Relaxed point defects in ThMg2S4 (Pnma)

Each is one defect in a periodic cell, named by the atoms that it adds and removes. Nearby atoms may have rearranged, and its site needn't be the most stable one. Unless it was free, the lattice is the bulk crystal's, which may come from another functional.

S in place of one Mg atom (Mg23S49Th12, charge +1, atomic moments summing to 0.7 μB), loosely relaxed in r2SCAN:
84
Lattice="11.3416 0 0 0 11.5509 0 0 0 13.1974" pbc="T T T"
S 7.122 4.794 0.474
S 7.134 8.686 0.483
S 7.019 0.887 0.688
S 10.152 0.983 0.951
S 10.278 4.825 0.996
S 10.309 8.648 0.989
Mg 4.699 8.571 1.222
Mg 4.732 4.84 1.308
Mg 0.724 2.927 1.498
Mg 0.714 6.728 1.491
Mg 0.786 10.557 1.485
S 5.131 0.736 1.642
Th 8.4 6.735 2.101
Th 8.469 2.947 2.228
Th 8.587 10.533 2.204
S 2.378 4.812 2.375
S 2.388 8.682 2.374
S 2.329 0.954 2.472
S 5.343 6.758 2.818
S 5.362 10.582 2.772
S 5.419 3.027 2.921
S 10.989 2.89 3.738
S 11.021 6.751 3.739
S 11.024 10.588 3.743
S 8.018 8.68 4.233
S 8.029 0.953 4.257
S 8.047 4.853 4.261
Th 2.728 2.882 4.486
Th 2.745 6.756 4.452
Th 2.637 10.618 4.533
Mg 6.361 6.741 5.075
Mg 10.407 0.976 5.238
Mg 6.388 2.898 5.18
Mg 10.432 4.837 5.212
Mg 10.413 8.641 5.231
Mg 6.402 10.672 5.169
S 4.616 8.75 5.521
S 4.592 0.957 5.596
S 4.597 4.827 5.589
S 1.436 4.818 6.113
S 1.43 8.653 6.139
S 1.407 0.987 6.156
S 9.887 2.899 7.077
S 9.896 6.737 7.083
S 9.898 10.581 7.066
S 6.731 6.749 7.523
S 6.724 2.869 7.615
S 6.73 10.62 7.606
Mg 0.9 2.883 8.021
Mg 0.895 6.721 8.002
Mg 4.957 8.67 8.03
Mg 0.891 10.597 8.035
Mg 4.96 0.961 8.115
Mg 4.947 4.823 8.059
Th 8.618 0.955 8.75
Th 8.568 4.818 8.731
Th 8.563 8.668 8.73
S 3.291 6.724 8.891
S 3.289 10.599 8.944
S 3.294 2.865 8.973
S 0.287 0.966 9.457
S 0.307 4.802 9.464
S 0.302 8.657 9.457
S 6.03 8.599 10.247
S 6.012 4.862 10.268
S 5.986 0.953 10.395
S 8.979 6.736 10.833
S 8.942 2.885 10.856
S 8.955 10.585 10.855
Th 2.883 4.802 11.024
Th 2.852 8.63 10.973
Th 2.979 0.935 11.135
Mg 10.662 0.962 11.694
Mg 6.527 2.98 11.707
Mg 10.623 4.799 11.71
Mg 10.622 8.662 11.702
Mg 6.55 10.475 11.704
Mg 6.602 6.735 11.768
S 1.059 2.864 12.232
S 1.054 6.723 12.215
S 1.047 10.606 12.221
S 4.214 10.402 12.585
S 4.232 2.97 12.671
S 4.237 6.723 12.652

S in place of one Mg atom (Mg23S49Th12, charge -1, atomic moments summing to 0.7 μB), relaxed in r2SCAN:
84
Lattice="11.3416 0 0 0 11.5509 0 0 0 13.1974" pbc="T T T"
S 7.117 0.969 0.474
S 7.136 4.819 0.481
S 7.132 8.67 0.476
S 10.272 0.966 0.945
S 10.287 4.813 0.984
S 10.283 8.67 0.978
Mg 4.774 0.974 1.413
Mg 4.781 4.816 1.409
Mg 4.79 8.656 1.419
Mg 0.71 2.874 1.488
Mg 0.711 6.743 1.501
Mg 0.705 10.606 1.484
Th 8.427 2.887 2.143
Th 8.434 6.744 2.135
Th 8.433 10.594 2.14
S 2.378 0.966 2.333
S 2.388 8.665 2.347
S 2.387 4.81 2.358
S 5.401 2.913 2.843
S 5.396 10.571 2.837
S 5.378 6.732 2.859
S 11.01 2.881 3.724
S 11.017 6.732 3.727
S 11.005 10.603 3.718
S 8.056 4.815 4.24
S 8.047 8.662 4.231
S 8.041 0.964 4.251
Th 2.805 10.608 4.45
Th 2.801 2.865 4.473
Th 2.752 6.736 4.465
Mg 6.357 2.881 5.131
Mg 6.378 6.725 5.107
Mg 6.358 10.597 5.126
Mg 10.437 0.972 5.203
Mg 10.438 4.799 5.194
Mg 10.429 8.67 5.169
S 4.588 0.963 5.434
S 4.602 4.832 5.624
S 4.605 8.631 5.602
S 1.452 0.955 6.106
S 1.436 4.812 6.115
S 1.427 8.67 6.084
S 9.925 6.743 7.043
S 9.87 10.631 7.048
S 9.925 2.839 7.094
S 6.749 2.998 7.585
S 6.769 6.71 7.575
S 6.75 10.424 7.577
Mg 0.815 10.591 7.926
Mg 0.92 2.93 8.025
Mg 0.918 6.743 8.01
Mg 4.984 4.805 8.135
Mg 5.045 8.51 8.085
S 4.033 0.513 8.565
Th 8.358 0.959 8.646
Th 8.628 4.802 8.727
Th 8.637 8.662 8.71
S 3.21 10.223 8.792
S 3.244 3.187 9.02
S 3.281 6.773 9.025
S 0.312 8.682 9.44
S 0.509 0.95 9.467
S 0.236 4.844 9.463
S 6.021 0.967 10.352
S 6.031 4.85 10.379
S 5.965 8.674 10.376
S 8.96 2.832 10.8
S 8.973 10.624 10.791
S 8.979 6.764 10.856
Th 2.95 1.001 11.011
Th 2.921 4.83 11.122
Th 2.957 8.635 11.199
Mg 10.644 0.96 11.637
Mg 10.616 4.808 11.714
Mg 10.644 8.692 11.695
Mg 6.591 2.928 11.816
Mg 6.614 6.764 11.809
Mg 6.608 10.583 11.811
S 1.062 2.91 12.218
S 1.06 6.766 12.236
S 1.084 10.581 12.221
S 4.244 2.888 12.749
S 4.255 10.612 12.737
S 4.268 6.741 12.794

S in place of one Th atom (Mg24S49Th11, charge +2), loosely relaxed in r2SCAN:
84
Lattice="11.3416 0 0 0 11.5509 0 0 0 13.1974" pbc="T T T"
S 7.036 0.956 0.47
S 7.074 4.84 0.528
S 7.027 8.65 0.502
S 10.309 0.942 0.864
S 10.269 4.85 0.962
S 10.324 8.613 1.046
Mg 0.713 2.908 1.377
Mg 4.728 4.842 1.404
Mg 4.736 1.11 1.487
Mg 0.694 6.682 1.47
Mg 4.723 8.53 1.515
Mg 0.634 10.619 1.623
Th 8.478 2.911 2.02
Th 8.457 10.589 2.009
Th 8.403 6.724 2.089
S 2.328 0.931 2.318
S 2.352 4.849 2.321
S 2.315 8.717 2.357
S 5.26 10.599 2.761
S 5.251 2.992 2.98
S 5.263 6.671 3.048
S 11.085 2.94 3.658
S 11.106 6.652 3.799
S 10.969 10.611 3.801
S 8.089 0.962 4.123
S 7.961 4.814 4.145
S 8.072 8.712 4.149
Th 2.653 2.816 4.309
Th 2.652 6.864 4.349
Th 2.739 10.622 4.528
Mg 6.342 10.687 4.899
Mg 6.497 2.668 5.045
Mg 10.22 4.788 5.147
Mg 6.49 7.071 5.147
Mg 10.441 1.093 5.197
Mg 10.411 8.564 5.152
S 4.594 0.963 5.592
S 4.611 8.769 5.658
S 3.906 4.842 5.904
S 1.444 0.984 6.133
S 1.839 4.825 6.216
S 1.382 8.724 6.171
S 10.055 3.051 6.893
S 9.926 10.636 6.976
S 9.918 6.795 7.111
S 6.76 10.55 7.348
S 6.647 3.114 7.398
S 6.747 6.751 7.569
Mg 5.153 1.192 8.056
Mg 0.85 2.774 8.14
Mg 0.844 6.834 8.128
Mg 4.97 8.505 8.116
Mg 1.021 10.591 8.059
S 8.431 11.476 8.136
Mg 5.064 4.86 8.183
Th 8.65 4.619 8.693
S 3.319 2.952 8.909
S 3.29 6.697 8.911
Th 8.638 8.722 8.91
S 3.389 10.5 8.912
S 0.354 4.811 9.447
S 0.515 0.845 9.599
S 0.341 8.738 9.596
S 5.811 0.882 10.407
S 5.925 4.825 10.412
S 6.003 8.736 10.379
S 8.925 6.657 10.812
Th 3.006 1.032 10.903
S 8.913 3.003 10.932
Th 2.948 8.553 10.919
Th 2.934 4.789 11.116
S 9.211 10.361 11.226
Mg 10.32 1.094 11.47
Mg 6.548 2.848 11.73
Mg 10.614 4.723 11.67
Mg 6.861 10.652 11.714
Mg 6.571 6.742 11.802
Mg 10.522 8.32 11.788
S 1.09 2.906 12.16
S 1.082 6.707 12.214
S 1.687 10.569 12.507
S 4.241 2.891 12.786
S 4.234 6.77 12.762
S 3.753 10.546 12.828

S in place of one Th atom (Mg24S49Th11, charge +4), loosely relaxed in r2SCAN:
84
Lattice="11.3416 0 0 0 11.5509 0 0 0 13.1974" pbc="T T T"
S 7.023 1.06 0.487
S 7.024 4.773 0.506
S 7.074 8.589 0.53
S 10.287 0.981 0.843
S 10.301 4.822 0.924
S 10.274 8.639 1.072
Mg 0.686 6.736 1.393
Mg 4.736 0.92 1.501
Mg 0.604 2.867 1.512
Mg 4.73 4.904 1.53
Mg 4.76 8.63 1.475
Mg 0.664 10.61 1.453
Th 8.427 10.6 2.039
Th 8.451 2.899 2.062
Th 8.413 6.724 2.112
S 2.32 0.914 2.309
S 2.339 4.838 2.321
S 2.326 8.724 2.293
S 5.223 2.926 2.94
S 5.354 10.567 2.869
S 5.281 6.736 3.047
S 11.083 3.004 3.72
S 11.107 6.624 3.739
S 10.975 10.635 3.786
S 8.092 0.959 4.16
S 7.911 4.809 4.157
S 8.114 8.705 4.205
Th 2.695 2.811 4.31
Th 2.674 6.843 4.3
Th 2.783 10.602 4.463
Mg 6.458 2.635 5.034
Mg 10.496 8.553 5.031
Mg 6.386 10.637 5.038
Mg 10.45 1.139 5.107
Mg 10.163 4.838 5.179
Mg 6.502 7.054 5.152
S 4.616 0.929 5.67
S 4.641 8.775 5.679
S 3.914 4.857 5.934
S 1.427 0.959 6.091
S 1.44 8.688 6.124
S 1.847 4.815 6.213
S 10.106 3.025 6.888
S 9.827 6.647 7.059
S 6.738 3.062 7.394
S 10.283 10.094 7.402
S 7.078 10.721 7.488
S 6.622 6.676 7.585
S 8.934 0.036 7.8
Mg 0.756 6.808 8.007
Mg 1.351 10.845 7.957
Mg 5.217 1.25 8.112
Mg 0.913 2.844 8.091
Mg 4.772 8.408 8.103
Mg 5.106 4.726 8.181
Th 8.724 4.535 8.683
S 3.316 2.943 8.91
S 3.095 6.876 8.981
Th 8.314 8.515 8.982
S 3.49 10.464 8.976
S 11.213 8.997 9.113
S 0.358 4.815 9.512
S 0.536 0.96 9.557
S 5.881 8.619 10.364
S 5.784 1.044 10.462
S 5.846 4.766 10.485
Th 3.006 0.861 10.92
S 9.17 2.959 10.948
Th 2.934 4.915 10.915
S 8.9 6.665 10.869
S 8.827 10.37 11.053
Th 3.038 8.686 11.296
Mg 10.301 0.736 11.432
Mg 6.862 2.851 11.705
Mg 10.506 4.973 11.682
Mg 10.52 8.727 11.815
Mg 6.5 10.645 11.781
Mg 6.537 6.689 11.887
S 1.002 6.876 12.07
S 1.061 10.488 12.136
S 1.656 2.885 12.47
S 3.715 2.915 12.83
S 4.19 6.708 12.846
S 4.241 10.608 12.845

S in place of one Th atom (Mg24S49Th11, charge -2), loosely relaxed in r2SCAN:
84
Lattice="11.3416 0 0 0 11.5509 0 0 0 13.1974" pbc="T T T"
S 7.09 0.976 0.501
S 7.1 4.842 0.522
S 7.098 8.634 0.532
S 10.293 0.972 0.914
S 10.285 4.842 0.985
S 10.311 8.624 1.065
Mg 4.733 1.002 1.383
Mg 0.72 2.897 1.447
Mg 4.758 4.842 1.421
Mg 4.728 8.652 1.392
Mg 0.71 6.721 1.51
Mg 0.713 10.625 1.497
Th 8.484 10.597 2.03
Th 8.459 2.905 2.072
Th 8.418 6.74 2.128
S 2.356 0.992 2.361
S 2.377 4.855 2.365
S 2.347 8.686 2.388
S 5.261 10.604 2.817
S 5.311 2.908 2.875
S 5.309 6.774 2.907
S 11.04 2.932 3.677
S 10.999 10.618 3.75
S 11.029 6.685 3.757
S 8.047 0.979 4.165
S 8.038 4.823 4.202
S 8.024 8.699 4.187
Th 2.741 2.94 4.47
Th 2.741 6.783 4.486
Th 2.728 10.637 4.476
Mg 6.36 10.691 4.931
Mg 6.376 2.961 5.088
Mg 6.377 6.77 5.147
Mg 10.383 8.572 5.132
Mg 10.413 1.093 5.193
Mg 10.415 4.791 5.27
S 4.601 0.991 5.619
S 4.572 4.889 5.585
S 4.606 8.744 5.686
S 1.438 0.993 6.105
S 1.457 4.868 6.109
S 1.367 8.738 6.141
S 9.932 10.635 6.926
S 9.95 2.968 6.957
S 9.872 6.778 7.116
S 6.752 10.505 7.359
S 6.688 3.034 7.491
S 6.759 6.743 7.601
Mg 0.851 2.872 8.034
Mg 0.84 6.742 8.028
Mg 5.089 1.213 8.09
Mg 5.016 4.823 8.073
Mg 1.006 10.593 8.087
S 8.431 11.453 8.101
Mg 4.924 8.437 8.159
Th 8.62 4.608 8.729
S 3.286 2.931 8.926
Th 8.62 8.696 8.945
S 3.24 6.727 8.967
S 3.367 10.483 8.958
S 0.527 0.937 9.522
S 0.339 4.809 9.482
S 0.271 8.68 9.487
S 6.03 8.663 10.343
S 5.785 0.915 10.381
S 5.936 4.815 10.37
S 8.967 2.939 10.948
S 8.977 6.674 10.858
Th 2.957 0.944 11.05
Th 2.938 4.786 11.07
Th 2.895 8.661 11.105
S 9.002 10.385 11.205
Mg 10.414 0.912 11.499
Mg 6.582 2.833 11.709
Mg 10.592 4.725 11.705
Mg 6.613 6.715 11.8
Mg 10.64 8.616 11.797
Mg 6.588 10.61 11.787
S 1.104 2.915 12.213
S 1.073 6.731 12.237
S 1.1 10.54 12.247
S 4.254 6.747 12.735
S 4.263 2.901 12.761
S 4.256 10.538 12.754

S in place of one Th atom (Mg24S49Th11, charge -4), loosely relaxed in r2SCAN:
84
Lattice="11.3416 0 0 0 11.5509 0 0 0 13.1974" pbc="T T T"
S 7.117 4.812 0.534
S 7.123 8.651 0.513
S 7.121 0.986 0.551
S 10.319 0.983 0.882
S 10.302 4.836 0.999
S 10.329 8.604 1.018
Mg 4.746 1.003 1.374
Mg 4.756 4.801 1.424
Mg 4.742 8.632 1.366
Mg 0.728 2.874 1.482
Mg 0.71 6.716 1.518
Mg 0.763 10.612 1.466
Th 8.553 10.582 2.03
Th 8.502 2.89 2.124
Th 8.425 6.736 2.129
S 2.381 0.975 2.358
S 2.365 4.788 2.37
S 2.362 8.645 2.351
S 5.228 10.59 2.802
S 5.327 2.872 2.916
S 5.352 6.726 2.852
S 11.01 2.848 3.718
S 11.059 10.616 3.687
S 11.016 6.71 3.769
S 8.061 8.692 4.11
S 8.076 0.949 4.181
S 8.047 4.811 4.211
Th 2.784 2.876 4.495
Th 2.735 6.719 4.455
Th 2.749 10.558 4.48
Mg 6.377 10.746 4.863
Mg 6.394 2.913 5.137
Mg 6.374 6.724 5.124
Mg 10.438 8.667 5.226
Mg 10.423 4.772 5.274
Mg 10.374 0.943 5.373
S 4.574 8.585 5.527
S 4.576 4.839 5.573
S 4.66 0.925 5.712
S 1.478 0.961 6.094
S 1.464 4.804 6.101
S 1.484 8.624 6.094
S 10.071 10.44 6.915
S 9.945 2.971 6.987
S 9.902 6.754 7.106
S 6.763 9.951 7.073
S 6.674 3.122 7.531
S 6.768 6.698 7.574
Mg 0.856 2.896 8.038
Mg 0.867 6.751 8.008
Mg 0.935 10.602 8.035
Mg 5.017 4.88 8.083
Mg 4.946 8.511 8.063
Mg 5.22 1.217 8.247
S 7.371 11.443 8.315
Th 8.621 4.684 8.707
Th 8.671 8.933 8.795
S 3.291 2.964 8.95
S 3.272 6.749 8.936
S 3.374 10.564 8.939
S 0.535 0.962 9.518
S 0.364 4.838 9.491
S 0.37 8.677 9.498
S 5.983 8.715 10.31
S 5.911 4.874 10.405
S 5.648 1.098 10.643
S 8.98 6.758 10.822
S 8.945 3.023 10.972
Th 2.897 0.986 11.09
Th 2.946 4.827 11.081
Th 2.95 8.704 11.061
S 9.025 10.463 11.17
Mg 10.378 1.008 11.449
Mg 10.58 4.815 11.698
Mg 10.633 8.631 11.74
Mg 6.587 10.656 11.723
Mg 6.626 6.807 11.753
Mg 6.586 2.99 11.851
S 1.078 2.949 12.224
S 1.103 6.744 12.248
S 1.115 10.539 12.233
S 4.276 6.782 12.731
S 4.264 10.552 12.772
S 4.208 2.988 12.854

S in place of one Th atom (Mg24S49Th11, charge -6), loosely relaxed in r2SCAN:
84
Lattice="11.3416 0 0 0 11.5509 0 0 0 13.1974" pbc="T T T"
S 7.068 0.797 0.515
S 7.115 8.665 0.543
S 7.066 5.063 0.597
S 10.332 0.805 0.882
S 10.309 8.651 0.989
S 10.366 5.025 1.106
Mg 4.728 0.921 1.343
Mg 0.748 2.824 1.424
Mg 4.723 4.871 1.381
Mg 4.742 8.664 1.376
Mg 0.72 6.815 1.526
Mg 0.713 10.572 1.453
Th 8.478 2.939 1.832
Th 8.507 10.609 2.114
Th 8.463 6.78 2.173
S 2.366 0.958 2.305
S 2.351 4.826 2.332
S 2.351 8.684 2.328
S 5.315 2.902 2.727
S 5.235 6.785 2.898
S 5.246 10.565 2.866
S 11.023 2.851 3.6
S 11.05 10.599 3.741
S 11.059 6.82 3.81
S 8.024 0.984 4.135
S 8.032 4.822 4.122
S 8.029 8.694 4.235
Th 2.735 2.89 4.447
Th 2.711 6.769 4.459
Th 2.742 10.618 4.483
Mg 6.364 2.885 4.894
Mg 6.331 10.627 5.049
Mg 10.432 4.796 5.113
Mg 6.344 6.749 5.105
Mg 10.344 0.979 5.274
Mg 10.42 8.726 5.307
S 4.537 0.995 5.48
S 4.526 4.864 5.5
S 4.553 8.654 5.589
S 1.405 0.988 6.083
S 1.437 4.831 6.089
S 1.458 8.668 6.143
S 9.966 3.038 6.748
S 9.868 6.732 7.047
S 9.935 10.522 7.008
S 6.579 3.151 7.246
S 6.711 10.367 7.436
S 6.707 6.738 7.546
Mg 0.79 2.828 8.013
Mg 4.921 4.807 8.044
Mg 0.815 6.624 8.02
Mg 0.839 10.521 8.05
Mg 4.96 8.672 8.081
Mg 6.849 1.033 8.357
Th 8.59 4.557 8.604
Th 8.631 8.745 8.708
S 3.228 6.655 8.945
S 3.202 2.999 8.988
S 3.208 10.386 8.976
S 0.507 0.909 9.533
S 8.645 2.032 9.533
S 0.15 4.713 9.497
S 0.263 8.56 9.456
S 6.017 4.741 10.302
S 5.619 0.751 10.381
S 5.932 8.575 10.358
S 8.947 6.677 10.798
Th 2.895 0.914 10.973
S 8.933 10.38 10.972
Th 2.95 4.743 11.092
Th 2.908 8.612 11.057
Mg 10.113 1.058 11.333
Mg 6.715 2.647 11.406
Mg 10.58 8.634 11.698
Mg 10.585 4.899 11.809
Mg 6.636 6.657 11.771
Mg 6.569 10.495 11.806
S 1.124 2.936 12.223
S 1.084 6.708 12.231
S 1.107 10.443 12.193
S 8.961 3.08 12.299
S 4.354 2.869 12.672
S 4.267 6.703 12.726
S 4.222 10.502 12.769

S in place of one Th atom (Mg24S49Th11, charge -3, atomic moments summing to 0.7 μB), loosely relaxed in r2SCAN:
84
Lattice="11.3416 0 0 0 11.5509 0 0 0 13.1974" pbc="T T T"
S 7.113 0.97 0.517
S 7.118 4.817 0.517
S 7.114 8.651 0.524
S 10.311 0.978 0.894
S 10.295 4.835 0.999
S 10.324 8.609 1.042
Mg 4.741 0.993 1.365
Mg 4.767 4.815 1.408
Mg 4.738 8.641 1.377
Mg 0.719 2.881 1.475
Mg 0.705 6.715 1.529
Mg 0.746 10.62 1.48
Th 8.535 10.587 2.044
Th 8.486 2.889 2.1
Th 8.421 6.742 2.136
S 2.373 0.983 2.355
S 2.373 4.815 2.355
S 2.357 8.663 2.363
S 5.231 10.598 2.809
S 5.315 2.886 2.877
S 5.34 6.745 2.868
S 11.019 2.867 3.713
S 11.037 10.622 3.714
S 11.012 6.716 3.779
S 8.057 0.961 4.174
S 8.044 4.816 4.196
S 8.04 8.702 4.155
Th 2.75 2.905 4.478
Th 2.742 6.752 4.464
Th 2.736 10.596 4.479
Mg 6.366 10.721 4.889
Mg 6.382 2.953 5.087
Mg 6.377 6.76 5.133
Mg 10.409 8.664 5.224
Mg 10.373 0.98 5.336
Mg 10.418 4.776 5.267
S 4.57 4.868 5.565
S 4.601 8.658 5.603
S 4.642 0.971 5.669
S 1.461 0.974 6.104
S 1.46 4.832 6.101
S 1.455 8.663 6.112
S 9.941 2.97 6.981
S 9.999 10.48 6.951
S 9.895 6.757 7.12
S 6.671 10.189 7.234
S 6.681 3.145 7.481
S 6.774 6.754 7.586
Mg 0.848 2.882 8.029
Mg 0.865 6.739 8.015
Mg 5.137 1.34 8.127
Mg 5.025 4.908 8.069
Mg 4.923 8.503 8.126
Mg 0.911 10.584 8.053
S 7.693 11.527 8.362
Th 8.635 4.665 8.715
Th 8.65 8.846 8.839
S 3.29 2.952 8.934
S 3.267 6.734 8.954
S 3.33 10.512 8.958
S 0.532 0.954 9.523
S 0.37 4.821 9.491
S 0.336 8.655 9.505
S 6.017 8.698 10.332
S 5.757 0.957 10.446
S 5.936 4.839 10.379
S 8.985 6.714 10.836
Th 2.911 0.944 11.05
S 8.977 2.976 10.95
Th 2.947 4.801 11.075
Th 2.915 8.681 11.082
S 9.037 10.411 11.2
Mg 10.401 0.949 11.476
Mg 10.598 4.773 11.705
Mg 6.619 2.896 11.755
Mg 6.63 6.759 11.767
Mg 10.634 8.597 11.766
Mg 6.615 10.601 11.796
S 1.113 2.931 12.229
S 1.108 10.541 12.241
S 1.097 6.726 12.257
S 4.276 6.755 12.728
S 4.273 2.9 12.755
S 4.266 10.555 12.751

S in place of one Th atom (Mg24S49Th11, charge -5, atomic moments summing to 0.7 μB), loosely relaxed in r2SCAN:
84
Lattice="11.3416 0 0 0 11.5509 0 0 0 13.1974" pbc="T T T"
S 7.04 0.838 0.529
S 7.096 8.649 0.522
S 7.043 4.967 0.55
S 10.294 0.837 0.886
S 10.313 4.938 1.049
S 10.279 8.633 0.986
Mg 4.703 0.91 1.384
Mg 0.735 2.825 1.422
Mg 4.695 4.861 1.384
Mg 4.727 8.652 1.364
Mg 0.693 10.564 1.449
Mg 0.687 6.782 1.515
Th 8.476 2.893 1.843
Th 8.466 10.583 2.122
Th 8.416 6.758 2.154
S 2.343 0.943 2.303
S 2.326 4.82 2.321
S 2.339 8.666 2.32
S 5.284 2.901 2.755
S 5.261 6.767 2.878
S 5.267 10.545 2.86
S 11.005 2.842 3.611
S 11.014 10.586 3.713
S 11.016 6.778 3.775
S 8.019 0.984 4.126
S 8.024 4.786 4.099
S 8.014 8.672 4.222
Th 2.746 2.878 4.443
Th 2.717 6.749 4.45
Th 2.755 10.607 4.469
Mg 6.354 2.869 4.93
Mg 10.411 4.773 5.127
Mg 6.335 6.74 5.115
Mg 6.319 10.636 5.076
Mg 10.342 0.961 5.269
Mg 10.405 8.705 5.275
S 4.537 0.982 5.48
S 4.533 4.863 5.519
S 4.559 8.645 5.592
S 1.41 0.969 6.051
S 1.426 4.819 6.073
S 1.448 8.646 6.108
S 9.958 3.003 6.812
S 9.954 10.513 6.994
S 9.873 6.723 7.062
S 6.63 3.153 7.295
S 6.728 10.427 7.471
S 6.718 6.752 7.563
Mg 0.832 2.846 7.996
Mg 0.841 6.654 8.002
Mg 0.884 10.5 8.007
Mg 4.93 4.799 8.061
Mg 4.987 8.696 8.087
Mg 6.956 1.073 8.449
Th 8.598 4.63 8.658
Th 8.643 8.782 8.713
S 3.23 3.014 8.991
S 3.239 6.675 8.959
S 3.257 10.394 8.98
S 0.604 0.889 9.471
S 8.931 2.04 9.497
S 0.194 4.743 9.488
S 0.282 8.578 9.46
S 6.026 4.755 10.314
S 5.949 8.605 10.366
S 5.715 0.874 10.452
S 8.949 6.704 10.812
Th 2.939 0.917 10.945
Th 2.906 8.631 11.048
S 8.951 10.418 10.974
Th 2.873 4.764 11.062
Mg 10.365 0.962 11.401
Mg 6.477 2.801 11.717
Mg 10.573 8.648 11.698
Mg 10.568 4.894 11.766
Mg 6.613 6.682 11.762
Mg 6.579 10.529 11.798
S 8.896 3.034 11.973
S 1.053 2.885 12.194
S 1.053 6.717 12.235
S 1.081 10.498 12.191
S 4.213 2.901 12.749
S 4.24 6.699 12.716
S 4.22 10.517 12.762

Mg in place of one S atom (Mg25S47Th12, charge +2), loosely relaxed in r2SCAN:
84
Lattice="11.3416 0 0 0 11.5509 0 0 0 13.1974" pbc="T T T"
S 7.12 0.929 0.437
S 7.117 4.805 0.482
S 7.112 8.574 0.593
S 10.27 0.952 0.989
S 10.279 4.799 0.982
S 10.273 8.667 0.986
Mg 4.764 0.958 1.369
Mg 4.781 4.802 1.417
Mg 0.708 2.876 1.481
Mg 0.728 6.732 1.486
Mg 4.757 8.594 1.476
Mg 0.712 10.591 1.487
Th 8.426 2.879 2.131
Th 8.492 6.695 2.19
Th 8.491 10.575 2.239
S 2.384 0.951 2.326
S 2.388 4.805 2.334
S 2.378 8.661 2.338
S 5.375 2.869 2.832
S 5.35 10.58 2.832
S 5.346 6.694 2.901
S 11.043 2.885 3.721
S 11.036 6.73 3.726
S 11.041 10.576 3.734
S 8.06 4.788 4.247
S 8.055 0.96 4.256
S 8.054 8.65 4.273
Th 2.753 2.881 4.424
Th 2.765 10.583 4.439
Th 2.783 6.734 4.454
Mg 6.382 2.911 5.094
Mg 6.391 6.716 5.121
Mg 6.353 10.578 5.109
Mg 10.472 0.97 5.156
Mg 10.454 4.807 5.181
Mg 10.458 8.642 5.192
S 4.629 0.967 5.575
S 4.615 4.789 5.626
S 4.631 8.671 5.609
S 1.467 0.959 6.115
S 1.458 4.817 6.104
S 1.467 8.663 6.113
S 9.912 2.924 7.023
S 9.912 10.578 7.012
S 9.913 6.736 7.061
S 6.761 2.912 7.604
S 6.757 6.746 7.594
S 6.746 10.606 7.651
Mg 0.911 10.584 7.931
Mg 4.842 1.383 7.959
Mg 0.896 2.933 7.958
Mg 0.907 6.742 7.994
Mg 4.965 4.885 8.094
Mg 4.945 8.507 8.054
Th 8.686 0.984 8.607
Th 8.613 4.821 8.744
Th 8.66 8.671 8.694
S 3.326 10.559 8.944
S 3.252 2.978 8.961
S 3.286 6.748 8.985
S 0.285 0.965 9.422
S 0.279 4.821 9.458
S 0.307 8.696 9.451
Mg 5.598 11.033 9.873
S 5.992 4.804 10.337
S 6.043 8.695 10.353
S 8.897 2.823 10.795
S 8.957 6.758 10.837
S 8.902 10.644 10.803
Th 2.756 1.001 11.021
Th 2.925 4.837 11.101
Th 2.859 8.684 11.076
Mg 10.556 0.978 11.704
Mg 10.617 4.841 11.712
Mg 10.622 8.639 11.714
Mg 6.604 2.911 11.834
Mg 6.602 6.681 11.846
S 1.029 2.917 12.201
S 1.057 6.75 12.209
Mg 6.865 10.377 12.24
S 1.056 10.593 12.217
S 4.357 10.692 12.477
S 4.251 2.82 12.623
S 4.24 6.771 12.714

Mg in place of one S atom (Mg25S47Th12, charge +4), loosely relaxed in r2SCAN:
84
Lattice="11.3416 0 0 0 11.5509 0 0 0 13.1974" pbc="T T T"
S 7.052 0.962 0.539
S 7.066 4.743 0.477
S 7.067 8.73 0.48
S 10.247 0.962 1.006
S 10.267 4.777 1.058
S 10.261 8.695 1.059
Mg 4.667 0.959 1.248
Mg 4.715 4.865 1.327
Mg 4.715 8.607 1.329
Mg 0.68 2.842 1.464
Mg 0.678 6.737 1.493
Mg 0.677 10.631 1.464
Th 8.352 6.729 2.01
Th 8.427 2.895 2.08
Th 8.425 10.588 2.081
S 2.349 4.839 2.284
S 2.35 8.637 2.283
S 2.386 0.959 2.355
S 5.365 6.736 2.828
S 5.317 2.918 3.027
S 5.319 10.552 3.027
S 11.13 6.738 3.789
S 11.138 2.8 3.864
S 11.14 10.675 3.867
S 7.974 0.965 4.231
S 8.179 4.904 4.173
S 8.179 8.569 4.168
Mg 5.544 0.96 4.3
Th 2.601 3.03 4.34
Th 2.599 10.438 4.343
Th 2.625 6.737 4.494
Mg 6.318 6.735 5.083
Mg 6.5 3.588 5.211
Mg 6.499 9.882 5.213
Mg 10.189 0.963 5.302
Mg 10.473 4.832 5.26
Mg 10.472 8.643 5.262
S 4.495 4.908 5.642
S 4.495 8.561 5.643
S 3.659 0.96 5.907
S 1.424 4.778 6.22
S 1.424 8.695 6.221
S 9.89 2.856 7.077
S 9.855 6.737 7.098
S 9.89 10.618 7.075
S 6.631 2.849 7.509
S 6.625 10.628 7.508
S 6.694 6.738 7.56
Mg 0.856 6.738 8.039
Mg 4.874 4.845 8.126
Mg 4.87 8.628 8.128
Mg 4.892 0.962 8.151
Mg 0.812 3.034 8.214
Mg 0.809 10.443 8.215
Th 8.51 0.955 8.758
Th 8.535 4.82 8.773
Th 8.533 8.66 8.774
S 3.229 2.908 9.005
S 3.229 6.736 9.013
S 3.227 10.566 9.006
S 0.31 0.964 9.394
S 0.204 4.9 9.544
S 0.203 8.575 9.543
S 5.949 0.962 10.339
S 5.969 4.79 10.312
S 5.969 8.686 10.313
S 8.931 2.866 10.846
S 8.931 10.606 10.85
S 8.894 6.738 10.894
Th 2.869 0.961 11.083
Th 2.842 4.811 11.102
Th 2.841 8.66 11.102
Mg 10.609 0.961 11.668
Mg 6.503 6.737 11.706
Mg 6.537 2.886 11.774
Mg 10.557 4.809 11.769
Mg 10.558 8.663 11.77
Mg 6.538 10.59 11.775
S 1.008 2.866 12.209
S 1.009 10.607 12.21
S 1.011 6.738 12.258
S 4.212 6.736 12.717
S 4.205 2.891 12.766
S 4.206 10.58 12.765
